Relaxed structures: NaInOS

In NaInOS, every Na atom was replaced by K or Cu. Each began in the structure of NaInOS, and the atoms and the lattice relaxed within its symmetry.

KInOS (Pmm2), relaxed in PBE (GPAW):
{"group": "Pmm2", "cell": {"a": 3.602, "b": 4.062, "c": 6.75}, "sites": [["In", "1a", 0, 0, 0.0227], ["K", "1d", 0.5, 0.5, 0.4415], ["O", "1c", 0.5, 0, 0.1938], ["S", "1b", 0, 0.5, 0.8121]]}

CuInOS (Pmm2), held on the lattice of NaInOS, relaxed in PBE (GPAW):
{"group": "Pmm2", "cell": {"a": 3.593, "b": 3.952, "c": 5.98}, "sites": [["Cu", "1d", 0.5, 0.5, 0.5005], ["In", "1a", 0, 0, 0.0233], ["O", "1c", 0.5, 0, 0.213], ["S", "1b", 0, 0.5, 0.7333]]}
